Relaxed structures: amorphous SiO2/HfO2 with an oxide layer of 75% Ba and 25% Mo

Each slab has the added oxide between SiO2 below and HfO2 above. Learned potentials melted, quenched and relaxed it. DFT then relaxed only its middle, for up to 12 steps.

A slab (Ba6Hf24Mo2O108Si24), relaxed in r2SCAN:
164
Lattice="10.5 0 0 0 10.5 0 0 0 30" pbc="T T F"
O 5.676 0.878 5.16
O 5.989 3.707 5.292
O 4.788 8.552 5.376
O 7.83 5.786 5.568
O 5.156 6.067 5.923
Si 5.959 2.256 6.042
O -0.001 6.681 6.015
Si 5.198 10.013 5.979
Si 6.423 5.077 6.068
O 2.629 6.923 6.054
Si 4.192 7.309 6.282
O 2.158 2.069 6.436
O 1.403 4.589 6.432
Si 8.938 6.659 6.422
O 8.448 8.192 6.415
O 3.774 10.405 6.648
O 8.978 0.225 6.65
O 7.445 2.252 6.665
Si 1.363 6.176 6.755
O 10.113 2.678 6.958
O 6.44 9.789 7
O 4.737 2.256 7.142
Si 1.163 3.161 7.118
Si 3.377 1.341 7.232
Si 8.029 9.513 7.208
Si 8.837 1.728 7.263
O 6.666 4.734 7.662
O 8.926 6.031 7.933
O 4.245 7.67 7.88
O 1.363 6.406 8.383
O 6.693 7.176 8.503
Si 7.486 5.762 8.616
O 2.813 1.052 8.729
O 1.645 3.34 8.674
O 8.263 9.516 8.818
O 8.643 1.626 8.87
Si 5.213 7.354 9.12
O 6.276 0.429 9.691
Si 7.899 0.407 9.674
O 4.235 3.089 9.844
O 4.85 5.915 9.886
Ba 0.976 8.044 10.047
Si 3.288 1.765 10.126
O 7.878 5.227 10.068
O 5.088 8.593 10.142
Si 1.473 3.754 10.218
O 10.445 4.114 10.6
Si 4.21 4.556 10.592
O 2.587 4.857 10.725
Si 5.288 10.099 10.717
O 4.057 0.611 10.935
O 1.97 2.338 10.927
Si 9.101 4.932 11.122
O 8.334 0.466 11.241
O 9.737 6.396 11.566
O 2.656 8.931 11.69
O 5.088 4.279 11.94
O 6.096 9.917 12.122
O 8.419 4.255 12.349
Si 7.251 0.517 12.513
O 6.558 1.973 12.615
O 1.138 7.341 13
Si 5.553 3.178 13.14
Si 10.084 6.938 13.119
O 9.08 8.246 13.119
Si 2.462 8.303 13.104
Ba 6.798 6.293 13.325
O 4.235 2.45 13.726
Ba 10.348 3.34 13.731
O 3.782 7.413 13.666
O 8.026 0.021 13.836
O 6.223 4.101 14.244
O 1.875 1.495 14.316
O 2.173 4.131 14.303
O 9.748 5.948 14.303
Si 8.655 9.125 14.462
O 2.311 9.16 14.51
Si 2.889 2.757 14.632
O 7.534 8.252 15.223
O 10.016 9.315 15.296
Hf 1.081 0.102 15.457
O 9.962 1.434 15.467
Mo 3.859 7.843 15.52
O 5.271 6.741 15.93
O 4.554 9.325 16.082
O 3.312 2.65 16.226
O 8.074 3.073 16.479
O 2.578 7.329 16.543
Ba 5.482 4.071 16.66
O 0.531 3.326 16.928
Ba 0.279 6.019 16.879
Mo 9.51 2.297 17.036
Hf 6.794 7.739 17.126
O 1.583 0.524 17.289
O 7.814 6.121 17.499
O 7.174 9.556 17.81
O 9.378 0.742 17.948
Hf 2.36 2.67 18.075
Ba 4.625 10.322 18.523
O 2.379 4.557 18.642
O 9.246 3.347 18.839
O 5.726 7.652 18.846
O 4.188 2.345 18.913
O 6.226 4.299 19.038
O 9.684 8.861 19.114
O 2.336 9.273 19.079
Hf 0.631 10.393 19.224
Hf 8.097 5.077 19.302
O 9.846 6.062 19.277
O 1.159 1.852 19.518
Hf 7.984 10.285 19.491
O 6.579 1.177 19.768
Hf 5.697 2.919 20.273
O 9.517 0.806 20.357
Hf 2.515 5.089 20.568
O 7.733 6.54 20.641
O 3.921 6.63 20.591
Hf 9.734 7.509 20.61
Hf 9.832 2.718 20.651
O 1.264 6.759 20.69
Hf 2.61 8.27 20.731
Hf 5.852 7.447 20.791
O 7.938 3.673 21.019
O 7.632 9.019 20.997
O 0.841 3.983 21.137
O 4.181 3.954 21.13
O 4.487 9.069 21.084
O 0.769 9.241 21.111
O 2.559 0.256 22.749
O 2.56 5.506 22.749
O 6.058 5.509 22.748
O 9.551 5.51 22.749
O 6.059 0.259 22.75
O 9.552 0.261 22.751
O 2.564 2.98 22.941
O 6.064 2.982 22.946
O 9.563 2.984 22.946
O 2.565 8.23 22.942
O 6.065 8.233 22.947
O 9.562 8.235 22.946
Hf 0.814 4.096 23.233
Hf 4.314 4.097 23.233
Hf 7.812 4.1 23.236
Hf 0.814 9.346 23.233
Hf 4.315 9.347 23.234
Hf 7.812 9.35 23.238
Hf 2.564 1.511 24.333
Hf 6.064 1.512 24.336
Hf 9.563 1.514 24.335
Hf 2.564 6.76 24.331
Hf 6.064 6.76 24.335
Hf 9.563 6.763 24.334
O 0.81 0.217 24.703
O 4.314 0.217 24.706
O 7.809 0.22 24.71
O 0.81 5.467 24.701
O 4.313 5.466 24.704
O 7.809 5.47 24.708
O 0.816 2.658 24.759
O 4.312 2.659 24.76
O 7.815 2.662 24.762
O 0.816 7.908 24.759
O 4.313 7.908 24.76
O 7.815 7.911 24.762

A slab (Ba6Hf24Mo2O108Si24), relaxed in r2SCAN:
164
Lattice="10.5 0 0 0 10.5 0 0 0 30" pbc="T T F"
O 1.223 1.496 5.322
O 0.797 4.043 5.315
O 8.543 4.627 5.291
O 10.306 6.548 5.313
O 3.434 2.932 5.606
O 5.775 4.204 5.552
O 0.224 9.252 5.651
Si 10.056 5 5.795
Si 1.808 2.898 5.931
Si 1.114 0.074 6.103
Si 7.151 4.893 6.115
O 6.842 6.506 6.147
O 2.092 7.518 6.143
Si 0.482 7.724 6.195
O 2.669 10.062 6.157
Si 4.738 3.371 6.509
O 4.549 8.046 6.453
Si 3.081 8.616 6.791
Si 5.918 7.465 7.084
O 5.706 2.26 7.279
O 10.038 4.964 7.426
O 0.391 0.531 7.471
O 1.788 3.089 7.568
O 7.397 4.171 7.562
O 6.677 8.809 7.566
O 8.363 1.619 7.656
O 4.088 4.281 7.705
O 0.072 7.45 7.771
Si 7.131 2.637 8.046
Si 9.507 0.617 8.279
Si 2.647 4.184 8.441
O 1.87 5.605 8.43
O 5.611 6.534 8.376
O 2.691 8.867 8.356
O 8.942 9.605 8.384
Si 0.286 5.98 8.451
Si 7.537 9.067 8.911
O 6.736 2.551 9.582
O 7.674 7.681 9.719
Si 6.545 6.472 9.791
O 6.75 10.107 9.849
O 9.564 1.103 9.856
O 3 3.678 9.917
O 10.116 6.066 9.91
O 7.533 5.205 10.047
Si 2.709 8.847 9.979
O 4.145 9.574 10.34
O 9.602 3.636 10.427
O 2.851 7.294 10.545
O 1.396 9.492 10.555
Si 9.032 5.132 10.74
Si 5.537 10.03 10.95
Si 9.355 2.178 11.045
Si 6.315 2.347 11.102
O 5.715 6.678 11.162
Si 3.539 3.685 11.432
O 5.476 1.044 11.483
O 5.204 3.496 11.552
O 7.838 2.27 11.796
Ba 10.178 8.337 11.774
O 2.639 2.527 12.12
O 3.2 5.112 12.109
Si 2.844 6.742 12.074
O 6.037 9.084 12.149
O 10.485 1.816 12.156
O 9.052 5.557 12.252
Si 5.598 7.576 12.586
Si 1.462 1.64 12.847
O 1.451 6.923 12.823
O 4.008 7.494 12.926
O 1.952 0.143 13.223
Ba 6.961 4.682 13.803
O 6.454 7.082 13.812
Ba 0.938 4.775 14.161
O 1.402 2.187 14.369
O 4.288 0.172 14.641
Mo 2.695 0.6 15.04
O 9.126 4.628 15.233
O 5.358 3.249 15.273
O 3.057 4.693 15.812
O 2.035 9.83 16.023
Si 4.027 3.451 16.147
O 3.113 2.017 16.193
O 8.02 6.787 16.471
O 0.428 5.828 16.619
Ba 2.92 7.258 16.696
Mo 9.161 5.441 16.842
Ba 6.739 1.733 17.004
Hf 6.863 8.341 17.087
O 4.99 8.916 17.333
O 8.068 9.77 17.319
O 8.177 4.034 17.449
O 4.452 3.442 17.731
Ba 1.486 3.885 18.362
O 9.594 5.596 18.859
O 6.919 8.033 18.982
O 3.37 5.503 19.118
O 2.894 8.156 19.104
O 6.45 0.143 19.246
O 3.057 0.185 19.247
O 9.829 2.851 19.153
O 10.181 8.193 19.166
O 10.177 0.186 19.31
O 6.647 2.871 19.269
O 6.594 5.443 19.31
Hf 4.705 9.423 19.383
Hf 4.981 4.262 19.509
Hf 8.501 9.443 19.5
Hf 8.309 4.049 19.63
Hf 1.302 9.371 19.695
O 1.5 2.568 20.573
Hf 10.129 1.651 20.726
O 4.635 2.666 20.717
Hf 3.029 6.692 20.718
Hf 10.123 6.724 20.697
O 4.895 7.911 20.695
Hf 6.566 1.48 20.785
Hf 6.661 6.821 20.782
Hf 3.059 1.428 20.862
O 8.387 7.959 20.968
O 8.29 0.152 21.143
O 1.294 5.482 21.095
O 1.323 7.963 21.095
O 4.83 0.112 21.229
O 8.309 2.66 21.159
O 8.405 5.417 21.227
O 1.345 0.124 21.29
O 4.841 5.428 21.264
O 3.084 1.297 22.885
O 6.589 1.297 22.885
O 10.078 1.3 22.89
O 6.588 6.55 22.894
O 3.093 6.551 22.89
O 10.087 6.552 22.899
O 3.088 4.023 23.076
O 6.587 4.022 23.085
O 10.085 4.026 23.088
O 3.084 9.271 23.084
O 6.587 9.269 23.086
O 10.083 9.272 23.091
Hf 1.338 5.142 23.375
Hf 4.838 5.141 23.373
Hf 8.335 5.142 23.38
Hf 1.334 10.389 23.373
Hf 4.836 10.385 23.368
Hf 8.334 10.389 23.374
Hf 6.584 2.549 24.471
Hf 3.086 2.554 24.467
Hf 10.084 2.554 24.475
Hf 3.087 7.803 24.477
Hf 6.585 7.802 24.481
Hf 10.085 7.805 24.484
O 1.333 1.262 24.841
O 4.836 1.258 24.837
O 8.331 1.259 24.848
O 1.344 6.51 24.849
O 1.339 3.702 24.897
O 4.833 3.7 24.897
O 8.333 3.701 24.905
O 4.837 6.507 24.85
O 8.335 6.509 24.856
O 1.335 8.953 24.905
O 4.835 8.951 24.901
O 8.333 8.953 24.909

A slab (Ba6Hf24Mo2O108Si24), relaxed in r2SCAN:
164
Lattice="10.5 0 0 0 10.5 0 0 0 30" pbc="T T F"
O 5.078 5.465 5.323
O 4.267 8.167 5.269
O 4.216 2.88 5.398
O 3.462 0.288 5.512
O 9.48 2.924 5.71
O 1.594 2.156 5.792
O 6.843 3.628 5.762
Si 5.203 6.975 5.949
O 1.657 8.867 5.909
Si 5.261 3.991 6.023
Si 3.259 9.254 6.02
O 10.28 0.239 6.145
Si 3.172 1.799 6.069
O 6.788 7.422 6.051
O 8.656 5.58 6.232
Si 0.085 1.847 6.341
Si 8.335 3.964 6.337
O 9.494 8.159 6.281
Si 0.212 9.227 6.632
Si 8.275 7.118 6.713
O 4.516 6.729 7.388
O 4.916 3.97 7.635
O 3.715 9.208 7.59
O 3.427 1.845 7.68
O 0.013 2.103 7.942
O 8.313 3.641 7.917
O 8.092 7.309 8.333
O 0.502 9.185 8.25
Si 3.869 7.798 8.388
Si 4.4 2.756 8.608
Si 9.313 2.744 8.811
O 2.362 7.375 8.816
O 5.733 1.923 9.003
O 8.304 1.53 9.263
Si 1.052 8.142 9.389
O 10.346 7.063 9.749
O 3.469 3.245 9.785
Si 8.708 7.249 9.797
O 4.732 8.013 9.765
Si 6.957 1.981 10.039
O 9.905 3.407 10.173
O 7.983 5.953 10.417
O 7.239 3.481 10.596
O 8.454 8.604 10.664
O 1.499 8.83 10.779
O 1.367 2.084 11.035
O 5.316 5.091 10.975
Si 6.926 4.94 11.13
Si 2.797 2.802 11.175
O 6.671 1.131 11.37
Si 4.689 7.981 11.398
Si 10.372 2.576 11.547
O 3.804 1.696 11.836
O 9.24 1.437 11.877
O 2.814 4.27 11.916
O 3.654 6.808 11.872
O 4.34 9.482 11.947
Si 4.147 5.251 12.141
O 6.12 7.596 12.078
Si 8.71 8.952 12.24
Si 1.264 9.097 12.392
O 10.192 9.48 12.509
Si 3.639 0.282 12.592
Si 7.768 1.147 12.59
O 7.289 5.257 12.69
Ba 0.208 5.811 12.783
O 2.074 10.463 12.77
O 0.107 3.387 12.871
O 8.526 7.534 13.033
O 7.767 10.034 12.96
Si 7.038 6.815 13.197
O 1.552 7.951 13.431
O 4.652 4.924 13.596
O 7.5 2.017 13.877
O 4.238 0.602 14.12
O 9.221 4.802 14.728
O 6.577 6.822 14.686
Ba 9.806 1.701 15.256
Ba 6.721 4.222 15.294
O 1.833 0.682 15.631
Ba 3.089 4.98 15.6
O 0.893 6.151 15.57
Mo 3.525 0.912 15.799
O 0.893 3.651 16.16
Mo 10.133 4.959 16.23
Ba 0.695 8.569 16.151
Ba 6.765 8.583 16.403
O 3.956 2.518 16.478
O 9.112 9.985 16.751
O 4.119 10.082 16.756
O 8.857 3.448 16.864
O 9.108 6.475 16.888
O 4.739 6.063 17.13
O 10.487 4.907 18.432
O 10.339 1.389 18.537
O 2.554 1.215 18.613
O 7.827 1.365 18.649
O 2.866 4.757 18.616
O 2.603 8.343 18.552
O 10.397 8.314 18.607
O 5.17 8.466 18.622
O 5.066 1.245 18.703
O 7.854 8.313 18.695
Hf 9.169 10.138 18.749
O 7.887 4.892 18.777
Hf 3.957 6.723 18.761
Hf 3.75 2.881 18.857
Hf 9.123 3.075 18.851
Hf 9.173 6.614 18.938
Hf 3.943 10.063 19.069
O 5.379 3.357 19.912
Hf 1.164 1.326 20.136
Hf 1.335 4.862 20.091
O 5.415 6.455 20.118
Hf 6.535 1.325 20.151
Hf 1.258 8.314 20.152
Hf 6.534 8.361 20.2
O 0.154 3.159 20.312
Hf 6.646 4.867 20.273
O 0.13 10.089 20.321
O 0.152 6.529 20.387
O 5.361 10.077 20.532
O 2.689 2.992 20.573
O 7.873 3.047 20.639
O 2.664 6.579 20.569
O 2.643 10.036 20.634
O 7.872 10.103 20.568
O 7.909 6.643 20.677
O 1.504 1.329 22.292
O 6.753 1.326 22.292
O 1.503 4.827 22.294
O 6.751 4.828 22.294
O 1.503 8.328 22.291
O 6.754 8.324 22.291
O 4.031 1.328 22.493
O 9.283 1.325 22.492
O 4.031 4.83 22.492
O 9.281 4.822 22.493
O 4.032 8.328 22.49
O 9.282 8.325 22.489
Hf 2.921 3.079 22.776
Hf 8.17 3.073 22.778
Hf 2.92 6.58 22.777
Hf 8.171 6.574 22.776
Hf 2.921 10.077 22.777
Hf 8.171 10.076 22.776
Hf 0.259 1.323 23.879
Hf 5.506 1.326 23.879
Hf 0.257 4.822 23.879
Hf 5.506 4.828 23.88
Hf 0.256 8.324 23.878
Hf 5.508 8.326 23.878
O 1.554 3.075 24.25
O 6.801 3.075 24.248
O 1.554 10.075 24.25
O 6.803 10.079 24.248
O 4.361 3.08 24.305
O 9.613 3.073 24.304
O 1.555 6.578 24.25
O 4.363 6.58 24.303
O 6.805 6.579 24.251
O 9.614 6.574 24.301
O 4.363 10.076 24.303
O 9.613 10.074 24.303

A slab (Ba6Hf24Mo2O108Si24), relaxed in r2SCAN:
164
Lattice="10.5 0 0 0 10.5 0 0 0 30" pbc="T T F"
O 6.141 0.869 5.221
O 4.824 8.987 5.342
O 6.362 3.542 5.448
O 5.346 5.989 5.4
O 8.602 1.873 5.508
O 3.577 0.885 5.842
Si 7.016 2.098 5.848
Si 4.957 0.007 5.949
O 0.947 1.643 5.982
O 10.083 3.88 5.971
O 9.335 6.486 6.032
Si 5.143 7.518 6.009
O 1.465 5.712 6.076
Si 9.977 2.309 6.317
Si 5.979 4.816 6.378
Si 10.425 5.354 6.528
O 6.708 7.78 6.49
O 1.809 9.721 6.634
Si 2.174 0.802 6.662
Si 7.979 6.825 6.908
O 3.753 7.246 6.872
O 7.331 5.355 7.097
Si 2.366 6.455 7.226
O 6.782 2.084 7.461
O 5.356 10.391 7.547
O 5.014 4.557 7.658
O 1.222 7.476 7.772
O 9.706 1.882 7.864
Si 1.21 9.049 7.982
O 10.347 5.186 8.143
O 8.545 7.534 8.227
Si 6.513 0.741 8.318
O 2.41 1.189 8.258
O 10.334 9.829 8.257
O 7.905 10.429 8.337
O 2.702 5.34 8.354
Si 9.359 0.531 8.698
Si 4.13 4.897 8.975
O 2.037 9.421 9.349
Si 2.428 0.46 9.714
Si 0.051 5.053 9.741
O 4.586 6.313 9.699
O 6.165 1.334 9.764
Si 8.334 7.141 9.79
O 7.107 6.091 10.023
O 4.191 3.774 10.125
O 9.409 1.026 10.233
O 10.223 3.505 10.195
O 3.855 0.355 10.427
O 1.416 5.458 10.447
O 9.537 6.203 10.357
O 8.059 8.493 10.632
O 1.454 1.352 10.666
Si 5.71 6.336 10.842
Si 5.227 0.89 11.024
Si 0.006 2.025 10.994
Ba 7.698 3.392 11.266
O 5.838 7.719 11.634
O 5.576 5.019 11.787
O 6.157 10.283 11.753
O 5.039 2.23 11.905
Si 6.986 8.86 11.871
Si 4.402 3.809 11.977
Si 1.714 5.412 12.044
O 2.831 4.251 12.198
O 2.124 6.967 12.376
O 10.017 2.204 12.477
O 3.136 9.383 12.883
O 0.507 5.051 12.995
O 7.846 8.88 13.192
O 8.21 5.026 13.367
Si 3.066 7.811 13.409
Ba 10.001 7.316 13.613
O 4.626 3.805 13.704
O 4.335 6.931 13.704
O 0.548 10.133 13.771
O 7.322 2.393 13.864
Si 2.1 9.913 14.1
Ba 8.808 0.328 14.538
Ba 1.385 3.177 14.649
Mo 7.956 3.866 14.658
O 2.169 8.314 14.746
O 2.761 0.539 15.044
Hf 4.609 5.359 14.962
O 9.403 3.346 15.477
O 2.71 5.465 15.507
Ba 5.054 1.691 15.572
O 6.634 4.421 15.718
O 8.551 7.218 15.773
O 5.768 6.856 15.906
O 7.059 9.443 16.355
O 4.418 4.077 16.635
Mo 7.161 7.6 16.737
Ba 2.48 9.443 17.425
O 1.563 3.478 17.469
Hf 2.711 5.067 17.541
O 7.246 5.965 17.849
O 5.09 0.695 17.943
O 1.689 6.752 17.913
O 7.156 2.771 17.953
Hf 5.982 4.333 17.989
O 5.261 8.368 18.139
Hf 6.654 9.97 18.411
O 0.797 1.044 18.47
O 7.882 8.175 18.506
O 8.393 0.47 18.792
O 4.343 5.524 18.871
O 4.613 3.089 19.106
O 9.641 3.876 19.215
O 0.547 8.805 19.207
Hf 0.856 2.975 19.353
Hf 10.128 0.019 19.572
O 1.963 4.729 19.726
O 3.333 9.928 19.743
Hf 8 2.753 19.79
Hf 7.809 6.414 19.791
Hf 1.06 6.981 19.77
Hf 4.514 1.095 19.869
O 6.97 4.544 19.899
Hf 4.555 8.325 20.024
O 5.856 9.913 20.21
Hf 3.809 4.269 20.412
O 2.781 2.251 20.523
O 9.683 6.703 20.476
O 9.84 1.757 20.584
O 6.308 1.871 20.601
O 6.179 7.122 20.596
O 2.866 7.177 20.579
O 0.991 3.248 22.203
O 7.992 3.248 22.2
O 4.484 3.25 22.201
O 0.99 8.497 22.198
O 4.485 8.5 22.198
O 7.992 8.498 22.196
O 0.994 0.721 22.393
O 4.492 0.725 22.392
O 7.994 0.723 22.394
O 0.995 5.97 22.394
O 4.492 5.974 22.393
O 7.995 5.972 22.388
Hf 2.742 1.842 22.686
Hf 6.244 1.84 22.684
Hf 9.745 1.839 22.686
Hf 2.743 7.091 22.685
Hf 6.245 7.089 22.68
Hf 9.745 7.089 22.681
Hf 0.994 4.504 23.787
Hf 4.493 4.507 23.785
Hf 7.995 4.506 23.781
Hf 0.993 9.753 23.783
Hf 4.492 9.756 23.782
Hf 7.994 9.752 23.781
O 6.243 8.463 24.148
O 2.744 0.406 24.212
O 6.243 0.404 24.211
O 9.744 0.402 24.213
O 2.742 3.215 24.158
O 6.242 3.215 24.152
O 9.744 3.212 24.156
O 2.745 5.657 24.214
O 6.246 5.655 24.208
O 9.742 5.655 24.21
O 2.74 8.464 24.154
O 9.742 8.461 24.151

A slab (Ba6Hf24Mo2O108Si24), relaxed in r2SCAN:
164
Lattice="10.5 0 0 0 10.5 0 0 0 30" pbc="T T F"
O 1.266 4.502 5.29
O 0.423 7.21 5.398
O 9.204 5.132 5.467
O 2.024 1.841 5.615
O 6.231 4.824 5.655
O 7.524 7.031 5.723
O 1.295 9.807 5.683
O 9.134 9.117 5.838
O 6.347 9.361 5.804
Si 0.225 5.643 5.854
O 3.734 3.728 5.999
Si 2.143 3.384 6.119
Si 7.704 5.474 6.061
Si 0.193 8.676 6.123
O 3.873 10.435 6.207
Si 2.305 0.413 6.349
Si 7.675 8.526 6.285
Si 4.957 4.532 6.683
Si 5.14 9.681 6.88
O 4.251 5.845 7.322
O 0.579 5.734 7.448
O 7.866 5.01 7.61
O 4.654 8.32 7.619
O 1.551 3.405 7.661
O 0.396 8.59 7.715
O 2.048 0.667 7.932
O 5.615 3.677 7.9
O 7.579 8.41 7.91
O 5.914 10.472 8.081
O 7.849 2.363 8.349
Si 7.139 3.821 8.429
Si 4.088 7.032 8.409
Si 1.022 4.642 8.572
O 2.556 7.418 8.759
Si 7.001 9.549 8.905
Si 1.189 8.236 9.063
O 8.243 10.499 9.358
Si 2.327 0.388 9.483
O 10.361 4.109 9.634
Si 7.655 1.46 9.698
O 2.111 5.169 9.694
O 4.914 6.66 9.676
O 3.846 10.412 9.75
O 1.397 9.624 9.875
O 7.109 4.173 10.023
O 2.103 1.775 10.248
O 0.501 7.234 10.151
O 6.095 1.335 10.25
O 6.2 9.261 10.305
Si 5.179 0.016 10.62
Si 1.558 6.223 10.875
O 8.368 2.104 10.996
Ba 4.603 4.676 10.972
Si 10.371 4.015 11.291
Si 7.628 3.519 11.474
O 2.747 6.831 11.756
Si 2.008 2.084 11.867
O 0.477 2.678 11.949
O 8.923 4.375 11.938
O 0.701 5.293 11.874
O 4.801 0.074 12.195
O 3.095 3.099 12.385
O 2.167 0.583 12.519
O 6.434 3.407 12.462
Ba 7.635 10.209 13.241
Si 3.467 10.382 13.187
Si 3.138 7.182 13.351
O 3.294 8.808 13.401
O 4.648 6.502 13.491
O 7.019 7.844 13.573
O 10.088 8.923 13.782
Ba 9.819 6.264 14.28
Si 6.065 6.843 14.328
O 2.131 6.602 14.405
O 3.792 0.704 14.534
Ba 4.766 3.482 14.479
O 6.751 5.423 14.742
O 9.214 0.606 15.116
O 6.147 0.134 15.394
Mo 10.171 9.672 15.377
O 10.248 3.864 15.634
O 1.24 10.341 15.719
Si 4.642 0.506 15.936
O 5.659 7.343 15.876
O 8.388 8.881 16.196
O 0.277 7.936 16.413
O 4.425 1.893 16.737
O 4.947 4.608 16.723
O 8.759 5.931 16.701
O 4.306 9.7 16.829
Hf 6.689 5.616 16.872
Hf 6.449 9.17 16.868
O 7.676 3.69 16.983
Ba 2.844 7.095 17.087
Mo 9.453 3.842 17.154
Hf 9.303 7.713 17.684
O 9.95 2.279 18.024
O 7.115 7.447 18.037
Ba 1.978 0.409 18.191
O 6.924 10.485 18.164
Hf 4.487 3.385 18.319
O 10.308 4.925 18.369
O 9.772 9.644 18.539
O 3.152 5.096 18.66
O 2.828 2.603 19.021
O 6.248 5.207 18.973
O 6.063 2.26 19.412
O 2.396 8.674 19.422
O 5.302 8.853 19.466
O 9.805 7.287 19.636
Hf 6.375 0.169 20.008
Hf 9.817 1.972 20.045
Hf 6.456 7.221 20.009
O 8.525 3.529 20.231
Hf 2.52 4.242 20.298
Hf 9.862 5.234 20.334
Hf 9.634 9.214 20.407
O 0.608 3.399 20.467
Hf 6.521 3.919 20.48
O 7.679 8.792 20.471
O 4.509 3.902 20.56
O 0.559 0.492 20.674
Hf 3.694 8.78 20.739
O 8.24 0.774 20.808
O 4.497 0.284 20.871
O 1.185 5.86 20.898
O 7.897 5.929 20.886
O 4.626 6.881 20.901
O 2.807 4.66 22.475
O 6.31 4.651 22.478
O 9.806 4.655 22.475
O 2.802 9.906 22.475
O 6.308 9.902 22.48
O 9.798 9.905 22.478
O 2.807 1.93 22.677
O 6.307 1.927 22.683
O 9.805 1.93 22.679
O 2.805 7.182 22.661
O 6.304 7.176 22.668
O 9.802 7.179 22.665
Hf 1.054 0.816 22.964
Hf 4.555 0.816 22.971
Hf 8.056 0.813 22.972
Hf 1.053 6.065 22.953
Hf 4.553 6.063 22.959
Hf 8.054 6.06 22.959
Hf 2.807 3.401 24.061
Hf 6.308 3.398 24.065
Hf 9.809 3.401 24.063
Hf 2.803 8.646 24.054
Hf 6.305 8.643 24.059
Hf 9.803 8.644 24.057
O 1.056 4.69 24.426
O 4.554 4.689 24.43
O 8.059 4.688 24.433
O 1.05 9.935 24.429
O 4.55 9.934 24.433
O 8.052 9.932 24.438
O 1.058 2.25 24.492
O 4.556 2.249 24.497
O 8.058 2.248 24.5
O 1.055 7.494 24.481
O 4.551 7.494 24.485
O 8.053 7.492 24.485

A slab (Ba6Hf24Mo2O108Si24), relaxed in r2SCAN:
164
Lattice="10.5 0 0 0 10.5 0 0 0 30" pbc="T T F"
O 4.432 2.27 5.159
O 1.666 3.479 5.276
O 6.175 0.134 5.444
O 9.395 3.806 5.503
O 7.003 2.709 5.577
O 8.606 9.774 5.828
Si 5.783 1.675 5.886
Si 3.135 2.977 5.892
O 7.207 5.324 6.119
O 6.801 7.912 6.101
Si 0.353 3.848 6.227
Si 7.929 3.869 6.229
O 0.163 8.031 6.15
Si 7.053 9.508 6.27
O 0.58 0.2 6.384
O 3.737 4.37 6.457
O 2.503 6.864 6.603
Si 10.016 9.482 6.567
O 0.433 5.36 6.844
O 2.725 1.775 6.897
Si 6.63 6.561 7.006
Si 0.928 6.899 7.057
Si 3.577 5.791 7.203
O 5.041 6.431 7.294
Si 1.262 1.297 7.387
O 0.365 2.667 7.374
O 5.627 1.62 7.52
O 8.175 3.65 7.816
O 6.676 9.743 7.843
O 9.646 9.429 8.135
O 7.392 6.573 8.45
Si 6.426 0.661 8.578
O 2.892 5.455 8.634
O 0.65 7.372 8.612
O 1.536 0.612 8.816
O 7.923 1.244 8.841
Si 8.358 2.847 9.188
O 5.392 4.908 9.28
Si 10.157 8.45 9.391
Si 6.88 5.46 9.667
Si 3.893 5.107 9.846
O 9.782 2.746 9.941
O 5.661 0.541 9.973
O 7.62 4.037 10.086
Si 1.504 0.172 10.342
O 9.065 7.864 10.363
O 0.612 9.338 10.439
O 3.545 3.785 10.717
O 3.795 6.393 10.797
O 2.984 10.365 10.889
O 6.669 6.179 11.126
O 0.951 1.342 11.316
Si 10.459 2.606 11.399
Si 5.716 0.688 11.575
O 0.788 3.925 11.866
O 7.222 0.853 12.076
O 4.683 1.796 12.075
Si 4.209 3.307 12.119
O 5.088 9.832 12.24
Si 3.511 6.759 12.328
O 3.005 8.263 12.354
Ba 7.589 8.431 12.358
Si 3.432 9.839 12.363
O 5.552 4.127 12.482
O 9.372 2.319 12.56
Si 6.206 5.603 12.637
O 2.244 5.906 12.899
O 4.925 6.564 13.097
Si 8.436 1.12 13.209
O 3.047 3.443 13.245
Si 1.681 4.381 13.156
O 9.187 10.207 13.282
O 7.396 5.838 13.635
Ba 0.677 8.595 13.576
O 2.638 10.451 13.59
O 0.936 4.232 14.547
O 7.892 1.738 14.567
O 5.412 9.411 15.123
O 2.836 7.861 15.169
Ba 8.711 4.198 15.26
Ba 1.469 1.625 15.435
O 10.044 7.146 15.694
O 10.255 9.888 15.919
Mo 3.934 9.015 15.988
O 3.192 0.018 16.506
Ba 7.157 0.445 16.653
Ba 2.18 5.691 16.883
Mo 10.019 8.438 16.9
O 8.112 2.86 17.338
O 1.134 3.309 17.363
O 4.505 8.119 17.431
O 8.274 8.451 17.416
O 1.184 8.102 17.565
O 3.124 4.21 19.116
O 9.984 9.505 19.078
O 6.293 1.611 19.171
O 3.014 1.665 19.247
Hf 1.345 2.88 19.241
Hf 7.961 2.878 19.245
O 6.25 4.157 19.22
O 9.888 6.948 19.212
O 6.416 9.455 19.176
O 9.936 1.959 19.325
O 2.873 6.881 19.275
O 6.44 6.955 19.316
O 2.915 9.393 19.342
Hf 4.677 8.246 19.545
Hf 8.11 8.26 19.54
Hf 1.217 8.302 19.649
Hf 4.664 2.995 19.71
O 0.988 4.524 20.42
O 8.382 4.517 20.437
Hf 9.932 0.462 20.726
Hf 2.923 5.552 20.736
Hf 6.431 5.562 20.72
Hf 2.913 0.322 20.795
Hf 6.433 0.304 20.773
Hf 9.91 5.737 20.803
O 8.221 9.709 20.95
O 4.704 9.684 21.033
O 4.65 4.422 21.142
O 1.108 9.743 21.061
O 1.224 1.735 21.199
O 8.093 1.718 21.166
O 4.645 6.931 21.18
O 8.16 6.967 21.244
O 4.687 1.699 21.267
O 1.181 6.964 21.253
O 2.917 0.559 22.89
O 6.418 0.563 22.89
O 9.925 0.559 22.891
O 2.916 5.809 22.891
O 6.415 5.811 22.889
O 9.925 5.81 22.891
O 2.917 3.087 23.086
O 6.413 3.09 23.083
O 9.914 3.087 23.088
O 2.913 8.337 23.09
O 6.413 8.339 23.087
O 9.91 8.336 23.089
Hf 1.165 1.974 23.374
Hf 4.664 1.976 23.374
Hf 8.163 1.977 23.375
Hf 1.162 7.224 23.377
Hf 4.662 7.226 23.375
Hf 8.161 7.226 23.377
Hf 2.916 4.561 24.475
Hf 6.414 4.561 24.474
Hf 9.917 4.561 24.475
Hf 2.914 9.811 24.476
Hf 6.414 9.812 24.475
Hf 9.914 9.81 24.476
O 1.166 0.604 24.848
O 4.664 0.606 24.846
O 8.166 0.606 24.845
O 4.664 5.857 24.848
O 8.165 5.855 24.846
O 1.166 3.414 24.898
O 4.666 3.415 24.9
O 8.162 3.416 24.899
O 1.166 5.855 24.85
O 1.161 8.664 24.9
O 4.665 8.666 24.901
O 8.16 8.665 24.903
